Relaxed structures from a DFT study of Zr on Ga's site at the coherent twin boundary on (111) in GaAs (F-43m); a rotation twin

They can include metastable forms, forms that only their symmetry keeps from distorting, and reference structures, such as a clean host or a free molecule. Many lattices were held, and may come from another functional. Learned potentials proposed many of the starting structures, and made any amorphous part.

A periodic cell with the fault and a point defect at one site (120 As, 119 Ga and 1 Zr atoms, charge +1), relaxed in r2SCAN:
240
Lattice="12.0318 -6.9465 0 0 13.8931 0 0 0 32.7749" pbc="T T T"
As 6.017 -3.473 2.431
As 10.009 -3.462 2.413
As 4.018 -0.004 2.425
As 8.022 0 2.43
As 2.006 3.482 2.425
As 6.035 3.484 2.413
As 10.027 3.473 2.431
As 0.001 6.947 2.431
As 4.011 6.947 2.431
As 8.022 6.946 2.431
As 12.025 6.943 2.426
As 2.006 10.399 2.413
Ga 12.015 -4.62 3.19
Ga 6.023 -1.161 3.249
Ga 10.029 -1.152 3.246
Ga 4.03 2.327 3.19
Ga 8.026 2.313 3.246
Ga 12.028 2.314 3.246
Ga 2.006 5.797 3.249
Ga 6.016 5.794 3.246
Ga 10.021 5.785 3.249
Ga 4.017 9.261 3.246
Ga 8.018 9.259 3.246
Ga 2.006 12.715 3.19
As 11.925 -4.569 5.667
As 6.022 -1.161 5.709
As 10.01 -1.143 5.705
As 8.042 2.323 5.705
As 12.028 2.294 5.705
As 4.118 2.378 5.667
As 2.005 5.796 5.709
As 6.033 5.803 5.705
As 10.02 5.785 5.708
As 4.015 9.24 5.705
As 8.001 9.27 5.705
As 2.006 12.613 5.667
Ga 8.024 -2.317 6.549
Ga 8.018 4.63 6.55
Ga 2.006 8.108 6.55
Ga 12.014 -2.257 6.554
Ga 6.075 1.144 6.554
Zr 2.006 1.158 6.554
Ga 10.027 1.158 6.55
Ga 11.991 4.587 6.554
Ga 4.029 4.689 6.554
Ga 6.016 8.105 6.55
Ga 9.968 8.091 6.555
Ga 4.052 11.533 6.554
As 8.021 -2.316 9.013
As 12.027 -2.306 9.017
As 6.026 1.157 9.017
As 10.026 1.158 9.014
As 4.015 4.641 9.017
As 8.02 4.631 9.014
As 12.025 4.622 9.017
As 2.005 8.105 9.014
As 6.015 8.104 9.014
As 10.015 8.103 9.017
As 4.016 11.569 9.017
As 2.004 1.157 9.138
Ga 8.012 -4.627 9.846
Ga 6.02 -1.16 9.844
Ga 10.018 -1.153 9.846
Ga 8.029 2.319 9.845
Ga 12.03 2.306 9.846
Ga 2.004 5.794 9.844
Ga 6.023 5.794 9.845
Ga 10.021 5.786 9.845
Ga 4.01 9.253 9.845
Ga 11.982 -4.603 9.875
Ga 4.058 2.343 9.875
Ga 2.004 12.679 9.876
As 8.018 -4.63 12.293
As 12.022 -4.625 12.315
As 6.017 -1.159 12.291
As 10.024 -1.156 12.293
As 4.02 2.321 12.315
As 8.023 2.316 12.293
As 2.005 5.791 12.291
As 6.017 5.791 12.293
As 10.024 5.788 12.292
As -0.001 9.259 12.293
As 4.011 9.259 12.293
As 2.005 12.724 12.315
Ga 10.013 -3.466 13.124
Ga 4.016 -0.004 13.116
Ga 8.02 0.002 13.114
Ga 12.029 -0.001 13.114
Ga 2.005 3.48 13.115
Ga 6.027 3.48 13.123
Ga 10.027 3.472 13.114
Ga 4.011 6.945 13.114
Ga 8.021 6.948 13.114
Ga 12.026 6.943 13.115
Ga 2.005 10.405 13.124
Ga 6.013 10.419 13.114
As 6.015 -3.473 15.564
As 10.023 -3.471 15.571
As -0.001 -0.001 15.564
As 4.011 -0.001 15.565
As 8.02 0 15.564
As 2.005 3.474 15.565
As 6.019 3.475 15.571
As 10.027 3.473 15.564
As -0.001 6.946 15.564
As 4.01 6.946 15.564
As 8.021 6.947 15.564
As 2.005 10.415 15.571
Ga 10.025 -5.789 16.384
Ga 4.01 -2.317 16.384
Ga 8.017 -2.314 16.386
Ga 2.004 1.157 16.381
Ga 6.016 1.158 16.384
Ga 10.026 1.157 16.382
Ga -0.001 4.631 16.384
Ga 4.011 4.631 16.384
Ga 8.024 4.632 16.386
Ga 2.005 8.1 16.386
Ga 6.015 8.104 16.382
Ga -0.001 11.577 16.384
As 10.026 -5.789 18.835
As 4.01 -2.316 18.835
As 8.019 -2.315 18.836
As 2.005 1.157 18.833
As 6.016 1.157 18.835
As 10.026 1.157 18.834
As -0.001 4.631 18.835
As 4.01 4.631 18.835
As 8.023 4.632 18.836
As 2.005 8.102 18.836
As 6.015 8.104 18.834
As 0 11.577 18.835
Ga 2.004 -1.158 19.65
Ga -0.001 2.315 19.65
Ga 4.01 2.315 19.65
Ga 8.02 -4.631 19.651
Ga 6.014 -1.158 19.652
Ga 10.026 -1.158 19.651
Ga 8.021 2.315 19.651
Ga 2.004 5.787 19.652
Ga 6.016 5.788 19.65
Ga 10.027 5.789 19.652
Ga -0.001 9.261 19.651
Ga 4.01 9.261 19.651
As 8.021 -4.631 22.102
As 2.005 -1.158 22.101
As 6.016 -1.158 22.103
As 10.026 -1.158 22.102
As 0 2.315 22.101
As 4.011 2.315 22.101
As 8.021 2.315 22.102
As 2.005 5.788 22.103
As 6.016 5.788 22.102
As 10.027 5.789 22.103
As 0 9.261 22.102
As 4.011 9.261 22.102
Ga 6.015 -3.474 22.923
Ga 10.026 -3.474 22.922
Ga 0.001 0 22.922
Ga 4.01 0 22.922
Ga 8.021 0 22.922
Ga 2.005 3.472 22.922
Ga 6.016 3.473 22.923
Ga 10.027 3.473 22.922
Ga -0.001 6.946 22.923
Ga 4.011 6.946 22.922
Ga 8.021 6.946 22.922
Ga 2.005 10.419 22.922
As 6.016 -3.474 25.391
As 10.027 -3.473 25.39
As 0.002 0 25.389
As 4.011 0 25.389
As 8.022 0 25.39
As 2.006 3.472 25.389
As 6.017 3.473 25.391
As 10.028 3.473 25.39
As 0 6.946 25.391
As 4.012 6.946 25.39
As 8.022 6.947 25.39
As 2.006 10.419 25.39
Ga 8.022 -4.631 26.205
Ga 2.006 -1.158 26.205
Ga 6.016 -1.157 26.203
Ga 10.027 -1.157 26.205
Ga 0.001 2.316 26.205
Ga 4.012 2.316 26.205
Ga 8.023 2.316 26.205
Ga 2.006 5.788 26.203
Ga 6.018 5.789 26.205
Ga 10.029 5.789 26.203
Ga 0.001 9.262 26.206
Ga 4.012 9.262 26.205
As 8.022 -4.631 28.661
As 2.006 -1.158 28.66
As 6.016 -1.157 28.658
As 10.027 -1.157 28.66
As 0.001 2.316 28.66
As 4.012 2.316 28.66
As 8.023 2.316 28.661
As 2.006 5.788 28.658
As 6.018 5.789 28.661
As 10.029 5.79 28.658
As 0.001 9.261 28.661
As 4.012 9.261 28.66
Ga 10.028 -5.789 29.47
Ga 4.012 -2.316 29.47
Ga 8.02 -2.314 29.468
Ga 2.006 1.158 29.471
Ga 6.018 1.158 29.469
Ga 10.028 1.158 29.473
Ga 0.001 4.632 29.47
Ga 4.012 4.632 29.47
Ga 8.025 4.632 29.468
Ga 2.007 8.102 29.469
Ga 6.017 8.105 29.473
Ga 0.001 11.578 29.47
As 10.026 -5.789 31.929
As 4.012 -2.317 31.929
As 8.017 -2.312 31.927
As 2.006 1.158 31.931
As 6.018 1.158 31.928
As 10.027 1.158 31.933
As 0 4.633 31.929
As 4.013 4.633 31.929
As 8.028 4.634 31.927
As 2.006 8.098 31.927
As 6.017 8.105 31.933
As 0 11.577 31.929
Ga 6.017 -3.473 32.744
Ga 10.022 -3.47 32.729
Ga 0 0 32.737
Ga 4.013 0 32.736
Ga 8.022 0.001 32.744
Ga 2.007 3.475 32.736
Ga 6.023 3.477 32.729
Ga 10.028 3.473 32.744
Ga 0.001 6.947 32.744
Ga 4.013 6.947 32.744
Ga 8.022 6.948 32.744
Ga 2.007 10.414 32.729

A periodic cell with the fault and a point defect at one site (120 As, 119 Ga and 1 Zr atoms, charge +1), relaxed in r2SCAN:
240
Lattice="12.0318 -6.9465 0 0 13.8931 0 0 0 32.7749" pbc="T T T"
As 10.024 -3.471 2.429
As 0 0 2.431
As 4.012 0.001 2.436
As 8.023 0 2.432
As 12.029 0.002 2.429
As 2.007 3.473 2.436
As 6.016 3.473 2.436
As 10.031 3.476 2.429
As 4.011 6.948 2.432
As 8.025 6.949 2.429
As 2.006 10.417 2.429
As 6.017 10.416 2.429
Ga 8.023 -4.63 3.244
Ga 12.028 -4.629 3.236
Ga 6.018 -1.162 3.236
Ga 10.028 -1.157 3.245
Ga 8.027 2.318 3.236
Ga 2.003 5.793 3.236
Ga 6.021 5.793 3.236
Ga 10.028 5.789 3.245
Ga 0.001 9.263 3.244
Ga 4.012 9.263 3.245
Ga 2.005 12.731 3.236
Ga 4.012 2.316 3.254
As 8.023 -4.631 5.703
As 12.017 -4.623 5.696
As 6.019 -1.175 5.696
As 10.027 -1.156 5.705
As 4.012 2.316 5.729
As 8.039 2.324 5.696
As 1.992 5.8 5.696
As 6.032 5.8 5.696
As 10.03 5.79 5.705
As 0.002 9.263 5.703
As 4.012 9.261 5.705
As 2.005 12.718 5.696
Ga 8.028 -2.32 6.529
Ga 12.03 -2.312 6.528
Ga 1.976 1.141 6.48
Ga 6.049 1.141 6.478
Ga 10.035 1.157 6.529
Ga 8.028 4.634 6.528
Ga 12.029 4.627 6.529
Ga 4.013 4.668 6.478
Ga 2.006 8.112 6.529
Ga 6.02 8.112 6.529
Ga 10.022 8.103 6.529
Ga 4.013 11.573 6.528
As 8.043 -2.334 9.002
As 12.028 -2.311 9.001
As 1.87 1.079 8.963
As 6.154 1.081 8.961
As 10.055 1.15 9.002
As 8.031 4.636 9.001
As 12.014 4.613 9.002
As 4.014 4.788 8.961
As 2.001 8.131 9.002
As 6.024 8.132 9.002
As 10.003 8.097 9.002
As 4.013 11.571 9.001
Zr 4.012 2.316 9.746
Ga 8.023 -4.63 9.844
Ga 11.964 -4.613 9.849
Ga 6.038 -1.225 9.848
Ga 10.025 -1.156 9.84
Ga 8.093 2.334 9.848
Ga 1.958 5.841 9.848
Ga 6.068 5.841 9.848
Ga 10.032 5.792 9.84
Ga 0.002 9.262 9.844
Ga 4.012 9.259 9.84
Ga 1.987 12.667 9.849
As 8.022 -4.63 12.293
As 12.023 -4.633 12.295
As 6.025 -1.163 12.294
As 10.031 -1.159 12.289
As 8.033 2.313 12.295
As 2.005 5.799 12.295
As 6.02 5.799 12.295
As 10.026 5.788 12.29
As 0.001 9.262 12.293
As 4.012 9.265 12.29
As 2 12.729 12.295
As 4.012 2.316 12.354
Ga 10.02 -3.47 13.12
Ga 4.012 -0.039 13.135
Ga 8.03 -0.004 13.116
Ga 12.027 0.004 13.119
Ga 1.972 3.493 13.134
Ga 6.051 3.493 13.134
Ga 10.035 3.477 13.12
Ga 12.026 6.943 13.116
Ga 4.012 6.955 13.116
Ga 8.028 6.951 13.12
Ga 2.005 10.412 13.12
Ga 6.017 10.413 13.119
As 6.017 -3.474 15.568
As 10.025 -3.473 15.568
As 4.011 -0.007 15.577
As 8.024 -0.001 15.565
As 2 3.477 15.577
As 6.022 3.476 15.577
As 10.028 3.474 15.568
As 0 6.948 15.568
As 4.011 6.949 15.565
As 8.022 6.948 15.568
As 12.03 6.945 15.565
As 2.005 10.418 15.568
Ga 10.026 -5.788 16.388
Ga 8.02 -2.316 16.388
Ga 12.023 -2.311 16.393
Ga 2.001 1.155 16.386
Ga 6.02 1.155 16.386
Ga 10.027 1.158 16.388
Ga 4.01 4.636 16.386
Ga 8.029 4.635 16.393
Ga 2.004 8.103 16.388
Ga 6.016 8.104 16.388
Ga 0 11.577 16.388
Ga 4.01 11.568 16.393
As 8.02 -2.316 18.838
As 12.03 -2.316 18.841
As 2.004 1.157 18.836
As 6.015 1.157 18.836
As 10.025 1.157 18.837
As 4.009 4.631 18.835
As 8.021 4.631 18.841
As 12.031 4.631 18.838
As 2.005 8.104 18.838
As 6.015 8.104 18.837
As 10.026 8.103 18.838
As 4.01 11.576 18.841
Ga 12.03 -4.633 19.656
Ga 6.015 -1.159 19.656
Ga 10.024 -1.158 19.657
Ga 4.009 2.315 19.654
Ga 8.02 2.314 19.655
Ga 12.03 2.314 19.655
Ga 2.004 5.788 19.656
Ga 6.014 5.788 19.655
Ga 10.026 5.788 19.657
Ga 4.009 9.26 19.657
Ga 8.02 9.261 19.655
Ga 2.003 12.734 19.656
As 12.03 -4.633 22.105
As 6.014 -1.158 22.105
As 10.025 -1.159 22.106
As 4.009 2.314 22.104
As 8.019 2.314 22.105
As 12.03 2.314 22.105
As 2.004 5.787 22.105
As 6.013 5.788 22.105
As 10.025 5.788 22.106
As 4.009 9.261 22.106
As 8.019 9.261 22.105
As 2.003 12.735 22.105
Ga 10.024 -3.475 22.927
Ga 4.008 -0.001 22.927
Ga 8.019 -0.002 22.928
Ga 12.03 -0.001 22.928
Ga 2.003 3.471 22.927
Ga 6.014 3.472 22.927
Ga 10.024 3.471 22.927
Ga 4.008 6.945 22.928
Ga 8.019 6.945 22.927
Ga 12.03 6.945 22.929
Ga 2.003 10.419 22.927
Ga 6.014 10.419 22.928
As 6.014 -3.474 25.394
As 10.025 -3.475 25.394
As 4.009 -0.001 25.393
As 8.02 -0.001 25.394
As 2.004 3.472 25.393
As 6.014 3.472 25.394
As 10.024 3.472 25.393
As -0.001 6.945 25.394
As 4.009 6.946 25.394
As 8.019 6.945 25.393
As 12.03 6.945 25.395
As 2.003 10.419 25.394
Ga 2.004 -1.158 26.211
Ga 6.014 -1.158 26.211
Ga 10.026 -1.159 26.211
Ga -0.001 2.315 26.211
Ga 4.01 2.315 26.211
Ga 8.019 2.315 26.211
Ga 12.03 2.315 26.21
Ga 2.004 5.788 26.211
Ga 6.014 5.788 26.211
Ga 10.025 5.788 26.211
Ga 4.01 9.262 26.211
Ga 8.02 9.261 26.21
As 2.004 -1.158 28.664
As 6.014 -1.158 28.664
As 10.026 -1.159 28.664
As -0.001 2.315 28.664
As 4.009 2.315 28.665
As 8.019 2.315 28.664
As 12.03 2.315 28.664
As 2.004 5.787 28.664
As 6.014 5.788 28.664
As 10.024 5.787 28.664
As 4.009 9.262 28.664
As 8.02 9.261 28.664
Ga 10.026 -5.79 29.476
Ga 4.01 -2.315 29.478
Ga 8.02 -2.316 29.476
Ga 2.004 1.157 29.478
Ga 6.015 1.157 29.478
Ga 10.025 1.157 29.476
Ga 0 4.63 29.479
Ga 4.01 4.63 29.478
Ga 8.019 4.63 29.478
Ga 2.004 8.103 29.476
Ga 6.015 8.104 29.476
Ga -0.001 11.577 29.476
As 10.027 -5.789 31.933
As 4.01 -2.315 31.936
As 8.02 -2.316 31.933
As 2.005 1.158 31.936
As 6.015 1.157 31.936
As 10.025 1.158 31.933
As 0.001 4.63 31.936
As 4.01 4.631 31.936
As 8.02 4.63 31.936
As 2.005 8.103 31.933
As 6.015 8.103 31.933
As 0 11.578 31.933
Ga 6.016 -3.474 32.744
Ga 10.026 -3.473 32.745
Ga 0 0 32.746
Ga 4.011 0.002 32.75
Ga 8.022 0 32.747
Ga 2.007 3.473 32.75
Ga 6.015 3.472 32.749
Ga 10.027 3.474 32.745
Ga -0.001 6.947 32.744
Ga 4.011 6.947 32.747
Ga 8.022 6.947 32.745
Ga 2.005 10.419 32.745

A periodic cell with the fault and a point defect at one site (120 As, 119 Ga and 1 Zr atoms, charge +1), relaxed in r2SCAN:
240
Lattice="12.0318 -6.9465 0 0 13.8931 0 0 0 32.7749" pbc="T T T"
As 10.007 -3.466 2.434
As 4.012 -0.128 2.391
As 8.029 -0.005 2.435
As 12.017 0.014 2.433
As 1.896 3.537 2.391
As 6.128 3.537 2.391
As 10.047 3.48 2.434
As 12.024 6.942 2.434
As 4.011 6.955 2.435
As 8.037 6.96 2.434
As 2.002 10.399 2.434
As 6.021 10.399 2.433
Ga 8.022 -4.631 3.271
Ga 11.974 -4.648 3.276
Ga 6.06 -1.201 3.276
Ga 10.031 -1.16 3.272
Zr 4.012 2.315 3.26
Ga 8.081 2.299 3.276
Ga 1.99 5.847 3.276
Ga 6.031 5.847 3.277
Ga 10.023 5.786 3.272
Ga 0.001 9.262 3.271
Ga 4.012 9.266 3.272
Ga 1.962 12.693 3.276
As 8.022 -4.631 5.721
As 12.024 -4.628 5.725
As 6.018 -1.167 5.726
As 10.027 -1.157 5.722
As 8.03 2.319 5.726
As 1.999 5.794 5.726
As 6.024 5.795 5.726
As 10.028 5.789 5.722
As 0.001 9.262 5.721
As 4.012 9.261 5.722
As 2.005 12.726 5.725
As 4.011 2.316 5.848
Ga 8.028 -2.32 6.556
Ga 12.027 -2.312 6.557
Ga 1.961 1.132 6.589
Ga 6.062 1.132 6.589
Ga 10.035 1.156 6.556
Ga 8.028 4.634 6.558
Ga 12.028 4.627 6.556
Ga 4.012 4.683 6.589
Ga 2.005 8.111 6.556
Ga 6.019 8.111 6.556
Ga 10.021 8.102 6.556
Ga 4.012 11.571 6.557
As 4.011 -2.317 9.019
As 8.024 -2.318 9.018
As 1.996 1.152 9.041
As 6.025 1.152 9.041
As 10.03 1.156 9.018
As 0 4.63 9.019
As 4.011 4.641 9.041
As 8.022 4.631 9.019
As 12.03 4.629 9.018
As 2.005 8.107 9.018
As 6.017 8.107 9.018
As 10.024 8.103 9.018
Ga 8.021 -4.632 9.843
Ga 12.021 -4.629 9.848
Ga 6.018 -1.17 9.848
Ga 10.026 -1.159 9.842
Ga 4.01 2.315 9.84
Ga 8.032 2.318 9.848
Ga 1.997 5.796 9.848
Ga 6.024 5.796 9.848
Ga 10.027 5.788 9.842
Ga 0 9.261 9.843
Ga 4.01 9.261 9.842
Ga 2.003 12.724 9.848
As 8.022 -4.632 12.291
As 12.03 -4.631 12.295
As 6.017 -1.16 12.294
As 10.027 -1.158 12.29
As 4.011 2.315 12.289
As 8.024 2.316 12.295
As 2.004 5.79 12.294
As 6.018 5.79 12.295
As 10.027 5.788 12.291
As 0.001 9.262 12.291
As 4.011 9.262 12.291
As 2.005 12.733 12.294
Ga 10.025 -3.473 13.111
Ga 4.011 -0.001 13.108
Ga 8.022 -0.001 13.109
Ga 12.03 0.001 13.111
Ga 2.005 3.473 13.108
Ga 6.016 3.473 13.108
Ga 10.029 3.474 13.111
Ga 4.011 6.947 13.109
Ga 8.023 6.947 13.111
Ga 2.005 10.417 13.111
Ga 6.016 10.417 13.111
Ga -0.001 13.892 13.109
As 6.016 -3.474 15.561
As 10.026 -3.473 15.561
As 0 0 15.56
As 4.011 0 15.559
As 8.021 0 15.56
As 2.005 3.473 15.559
As 6.016 3.473 15.559
As 10.027 3.473 15.561
As -0.001 6.947 15.561
As 4.011 6.946 15.56
As 8.022 6.947 15.561
As 2.005 10.419 15.561
Ga 10.027 -5.789 16.377
Ga 4.011 -2.316 16.376
Ga 8.02 -2.316 16.377
Ga 2.005 1.157 16.375
Ga 6.015 1.158 16.376
Ga 10.026 1.157 16.377
Ga 0 4.631 16.376
Ga 4.011 4.63 16.376
Ga 8.021 4.63 16.376
Ga 2.005 8.103 16.377
Ga 6.016 8.103 16.377
Ga 0 11.578 16.377
As 10.027 -5.788 18.83
As 4.01 -2.316 18.829
As 8.021 -2.315 18.83
As 2.005 1.158 18.828
As 6.016 1.158 18.828
As 10.026 1.158 18.83
As -0.001 4.631 18.829
As 4.01 4.631 18.828
As 8.021 4.631 18.829
As 2.005 8.104 18.83
As 6.016 8.104 18.83
As 0 11.578 18.83
Ga 8.021 -4.631 19.643
Ga 2.005 -1.158 19.643
Ga 6.015 -1.158 19.643
Ga 10.026 -1.158 19.643
Ga 0 2.316 19.643
Ga 4.01 2.316 19.642
Ga 8.02 2.316 19.643
Ga 2.004 5.788 19.643
Ga 6.016 5.788 19.643
Ga 10.026 5.789 19.643
Ga -0.001 9.262 19.643
Ga 4.01 9.262 19.643
As 8.021 -4.631 22.097
As 2.006 -1.158 22.096
As 6.015 -1.158 22.096
As 10.026 -1.157 22.097
As -0.001 2.317 22.096
As 4.01 2.316 22.096
As 8.021 2.317 22.096
As 2.004 5.789 22.096
As 6.016 5.789 22.096
As 10.026 5.789 22.097
As -0.001 9.263 22.097
As 4.01 9.262 22.097
Ga 6.015 -3.473 22.915
Ga 10.025 -3.473 22.916
Ga 0 0 22.913
Ga 4.01 0.001 22.915
Ga 8.019 0.001 22.914
Ga 2.005 3.473 22.915
Ga 6.015 3.474 22.914
Ga 10.026 3.474 22.916
Ga -0.001 6.947 22.915
Ga 4.01 6.946 22.914
Ga 8.021 6.947 22.916
Ga 2.004 10.42 22.916
As 6.016 -3.473 25.386
As 10.026 -3.472 25.386
As 0.001 0.002 25.382
As 4.01 0.001 25.385
As 8.02 0.001 25.383
As 2.005 3.474 25.385
As 6.016 3.474 25.385
As 10.027 3.474 25.386
As -0.001 6.948 25.386
As 4.01 6.946 25.383
As 8.022 6.948 25.386
As 2.005 10.42 25.386
Ga 8.021 -4.63 26.201
Ga 2.005 -1.157 26.198
Ga 6.016 -1.157 26.197
Ga 10.025 -1.155 26.196
Ga 0 2.316 26.197
Ga 4.011 2.316 26.199
Ga 8.021 2.317 26.197
Ga 2.005 5.79 26.197
Ga 6.016 5.79 26.197
Ga 10.029 5.791 26.196
Ga 0 9.263 26.201
Ga 4.011 9.261 26.196
As 8.021 -4.631 28.659
As 12.03 -4.631 28.655
As 6.017 -1.159 28.655
As 10.021 -1.154 28.653
As 4.011 2.316 28.657
As 8.023 2.316 28.655
As 2.004 5.791 28.655
As 6.017 5.791 28.655
As 10.032 5.792 28.653
As 0 9.262 28.659
As 4.011 9.256 28.653
As 2.004 12.734 28.655
Ga 10.027 -5.788 29.47
Ga 8.021 -2.316 29.47
Ga 12.027 -2.312 29.454
Ga 2.004 1.157 29.462
Ga 6.018 1.157 29.461
Ga 10.027 1.159 29.47
Ga 4.011 4.634 29.461
Ga 8.027 4.635 29.454
Ga 2.005 8.105 29.47
Ga 6.017 8.105 29.47
Ga 0.001 11.578 29.47
Ga 4.011 11.572 29.454
As 10.026 -5.789 31.931
As 8.022 -2.316 31.931
As 12.014 -2.305 31.913
As 1.998 1.153 31.925
As 6.024 1.153 31.925
As 10.028 1.158 31.931
As 4.011 4.64 31.925
As 8.04 4.642 31.913
As 2.006 8.105 31.931
As 6.016 8.105 31.931
As 0 11.577 31.931
As 4.011 11.556 31.913
Ga 6.021 -3.474 32.748
Ga 10.024 -3.476 32.748
Ga 4.011 -0.02 32.689
Ga 8.029 -0.004 32.749
Ga 1.989 3.484 32.689
Ga 6.034 3.483 32.688
Ga 10.03 3.47 32.748
Ga 12.025 6.943 32.748
Ga 0.002 6.951 32.748
Ga 4.011 6.955 32.749
Ga 8.02 6.951 32.749
Ga 2.001 10.419 32.748
